Relaxed surfaces of Cs4Te2Se3S (Pm)

Miller indices refer to the conventional cell with roughly a = 7.8 Å, b = 10.5 Å, c = 4.6 Å, beta = 90.3°. A slab's termination, or an adsorbate's site, needn't be the most stable one. Unless it was free, the lattice is the bulk crystal's, which may come from another functional.

A (10-1) slab (12 Cs, 3 S, 9 Se and 6 Te atoms), relaxed in r2SCAN+rVV10 with the first 10 atoms held:
30
Lattice="9.1128 0 0 0 10.5792 0 0 0 26.511" pbc="T T F"
Se 3.699 0 11.986
S 8.318 5.29 12.078
Cs 6.507 2.115 12.821
Cs 6.507 8.464 12.821
Cs 1.927 3.224 12.924
Cs 1.927 7.356 12.924
Se 0.273 0 13.831
Se 4.902 5.29 13.878
Te 7.467 5.29 14.398
Te 2.861 0 14.525
Se 1.613 0 8.114
S 6.188 5.29 8.259
Cs 4.386 2.199 8.809
Cs 4.386 8.38 8.809
Cs 8.887 3.16 8.927
Cs 8.887 7.419 8.927
Se 7.252 0 9.957
Se 2.759 5.29 10.02
Te 0.701 0 10.515
Te 5.319 5.29 10.512
Se 5.913 0 15.941
S 1.407 5.29 16.011
Cs 8.738 2.142 16.693
Cs 8.738 8.438 16.693
Cs 4.144 3.207 16.778
Cs 4.144 7.372 16.778
Se 2.394 0 17.824
Se 7.054 5.29 17.782
Te 0.436 5.29 18.223
Te 4.88 0 18.283

A (10-1) slab (12 Cs, 3 S, 9 Se and 6 Te atoms), relaxed in r2SCAN+rVV10 with the first 12 atoms held:
30
Lattice="9.1128 0 0 0 10.5792 0 0 0 27.6402" pbc="T T F"
Te 7.467 5.29 11.859
Te 2.861 0 11.986
Se 5.746 0 13.242
S 1.252 5.29 13.334
Cs 8.554 2.115 14.077
Cs 8.554 8.464 14.077
Cs 3.973 3.224 14.18
Cs 3.973 7.356 14.18
Se 2.319 0 15.087
Se 6.948 5.29 15.134
Te 0.401 5.29 15.655
Te 4.907 0 15.781
Te 0.041 0 8.663
Se 3.624 0 9.581
S 8.307 5.29 9.601
Cs 6.377 2.326 9.892
Cs 6.377 8.253 9.892
Cs 1.832 3.108 10.132
Cs 1.832 7.471 10.132
Se 0.017 0 11.185
Se 4.879 5.29 11.387
Se 7.613 0 17.343
S 3.569 5.29 17.301
Cs 1.731 2.164 17.899
Cs 1.731 8.415 17.899
Cs 6.399 3.27 18.133
Cs 6.399 7.309 18.133
Se 5.812 0 18.912
Se 0.154 5.29 19.171
Te 2.659 5.29 19.532

A (011) slab (12 Cs, 3 S, 9 Se and 6 Te atoms), relaxed in r2SCAN+rVV10 with the first 10 atoms held:
30
Lattice="8.0213 0 0 -0.0066 11.4243 0 0 0 27.3541" pbc="T T F"
Cs 7.956 3.596 12.239
Cs 4.013 9.384 12.183
Se 2.105 0.835 13.54
Se 1.941 6.577 13.467
Se 6.07 6.576 13.47
S 5.966 0.823 13.569
Cs 4.019 3.839 14.58
Cs 7.956 9.567 14.672
Te 4.118 0.204 15.089
Te 0 5.882 15.171
Cs 4.03 11.149 8.11
Cs 7.963 5.341 8.175
Se 1.947 8.379 9.346
Se 6.06 8.355 9.34
Se 2.108 2.612 9.418
S 5.937 2.659 9.463
Cs 4 5.64 10.446
Cs 7.933 11.378 10.497
Te 4.108 2.012 10.921
Te -0.003 7.732 10.904
Cs 4 7.689 16.231
Cs 7.972 1.87 16.298
Se 6.002 4.919 17.642
Se 1.996 4.867 17.665
Se 2.101 10.577 17.72
S 6.008 10.559 17.671
Cs 4.07 2.128 18.717
Cs 7.973 7.919 18.753
Te 7.995 4.286 19.086
Te 4.162 9.971 19.083

A (101) slab (12 Cs, 3 S, 9 Se and 6 Te atoms), relaxed in r2SCAN+rVV10 with the first 10 atoms held:
30
Lattice="9.1011 0 0 0 10.5792 0 0 0 26.5227" pbc="T T F"
Se 3.34 0 11.991
Se 7.891 5.29 12.077
Cs 0.557 2.115 12.833
Cs 0.557 8.464 12.833
Cs 5.008 3.224 12.87
Cs 5.008 7.356 12.87
Se 6.769 0 13.831
S 2.176 5.29 13.934
Te 4.188 0 14.532
Te 8.872 5.29 14.504
Se 5.474 0 8.091
Se 0.956 5.29 8.206
Cs 2.735 2.174 8.876
Cs 7.22 3.156 8.9
Cs 7.22 7.424 8.9
Cs 2.735 8.405 8.876
Se 8.911 0 9.975
S 4.326 5.29 10.049
Te 6.351 0 10.508
Te 1.927 5.29 10.578
Se 1.146 0 15.924
Se 5.722 5.29 16.026
Cs 7.459 2.135 16.718
Cs 2.82 3.229 16.739
Cs 2.82 7.35 16.739
Cs 7.459 8.445 16.718
Se 4.668 0 17.791
S 0.086 5.29 17.792
Te 2.186 0 18.263
Te 6.864 5.29 18.327

A (211) slab (16 Cs, 4 S, 12 Se and 8 Te atoms), relaxed in r2SCAN+rVV10 with the first 10 atoms held:
40
Lattice="11.4243 0 0 -3.2507 11.3111 0 0 0 27.7009" pbc="T T F"
Cs 5.465 3.519 13.19
Cs -1.857 9.29 13.206
Te 1.829 3.81 13.619
Te 5.882 9.597 13.603
S 2.447 1.428 13.847
Se 6.576 7.019 13.767
Se 8.2 1.282 13.854
Se 0.834 6.958 13.933
Cs 9.382 4.645 14.322
Cs 1.969 10.39 14.312
Se 8.105 6.731 8.072
Se 3.998 1.039 8.211
Cs 5.422 4.3 8.505
Cs -1.926 9.931 8.591
Cs 7.043 0.512 10.187
Cs -0.274 6.237 10.2
Te 7.552 6.518 10.55
Te 3.482 0.741 10.68
Se 8.236 4.023 10.906
S 0.871 9.695 10.973
Se 2.505 4.139 11.128
Se 6.587 9.835 11.094
Cs -0.294 1.822 11.428
Cs 3.747 7.518 11.442
Cs 11.133 0.887 15.98
Cs 3.786 6.465 15.957
Te 7.509 1.145 16.421
Te 0.194 6.684 16.444
S 0.75 4.331 16.787
Se 6.606 4.427 16.794
Se 4.807 9.952 16.799
Se -0.74 10.065 16.769
Cs 3.616 2.15 17.082
Cs 7.748 7.802 17.115
Cs 9.622 4.043 19.121
Cs 2.129 9.346 19.133
Te 5.974 3.901 19.217
Te -1.455 9.715 19.205
Se 6.717 1.498 19.48
S -0.938 7.426 19.565

A (111) slab (12 Cs, 3 S, 9 Se and 6 Te atoms), relaxed in r2SCAN+rVV10 with the first 13 atoms held:
30
Lattice="9.1011 0 0 2.0373 11.2412 0 0 0 27.9944" pbc="T T F"
Se 8.806 8.391 11.991
Se 7.891 2.721 12.129
Cs 5.008 0.508 12.177
Te 6.225 8.154 12.651
Cs 5.008 4.397 13.573
Se 3.34 7.728 13.836
S 2.176 2.093 13.876
Cs 9.658 5.453 13.913
Te 8.872 1.9 14.413
Cs 9.658 9.434 15.344
Se 6.769 7.106 15.568
Se 5.854 1.436 15.705
Cs 5.008 10.465 15.753
Cs 3.251 1.111 8.189
Se 0.931 3.851 8.466
Cs 7.184 5.638 9.934
Cs 2.618 6.703 10.141
S 4.271 3.518 10.328
Se 5.329 9.054 10.322
Te 1.868 3.212 10.755
Cs 2.518 10.797 11.68
Te 4.249 6.907 16.139
Cs 2.841 3.203 17.13
Se 10.216 6.53 17.515
S 0.167 0.735 17.587
Cs 7.431 4.326 17.747
Te 6.894 0.68 17.925
Cs 3.038 9.035 19.313
Se 4.528 5.697 19.375
Te 2.028 5.623 19.719

A (001) slab (12 Cs, 3 S, 9 Se and 6 Te atoms), relaxed in r2SCAN+rVV10 with the first 13 atoms held:
30
Lattice="8.0213 0 0 0 10.5792 0 0 0 29.0928" pbc="T T F"
Te 8.015 0 12.278
Cs 4.013 2.115 12.502
Cs 4.013 8.464 12.502
Se 2.098 5.29 12.674
S 5.959 5.29 12.705
Te 4.111 5.29 14.346
Cs 7.956 3.224 14.738
Cs 7.956 7.356 14.738
Se 1.941 0 14.75
Se 6.07 0 14.754
Te 0 0 16.591
Cs 4.019 2.115 16.814
Cs 4.019 8.464 16.814
Cs 4.079 2.275 8.135
Cs 4.079 8.304 8.135
Se 2.131 5.29 8.345
S 5.913 5.29 8.407
Te 4.094 5.29 10.002
Cs 7.972 3.192 10.296
Cs 7.972 7.387 10.296
Se 1.945 0 10.493
Se 6.067 0 10.48
Se 2.101 5.29 17.195
S 6.025 5.29 17.164
Te 4.169 5.29 18.687
Cs 7.963 3.093 19.059
Cs 7.963 7.487 19.059
Se 1.984 0 19.162
Se 6.015 0 19.202
Te 0.004 0 20.763
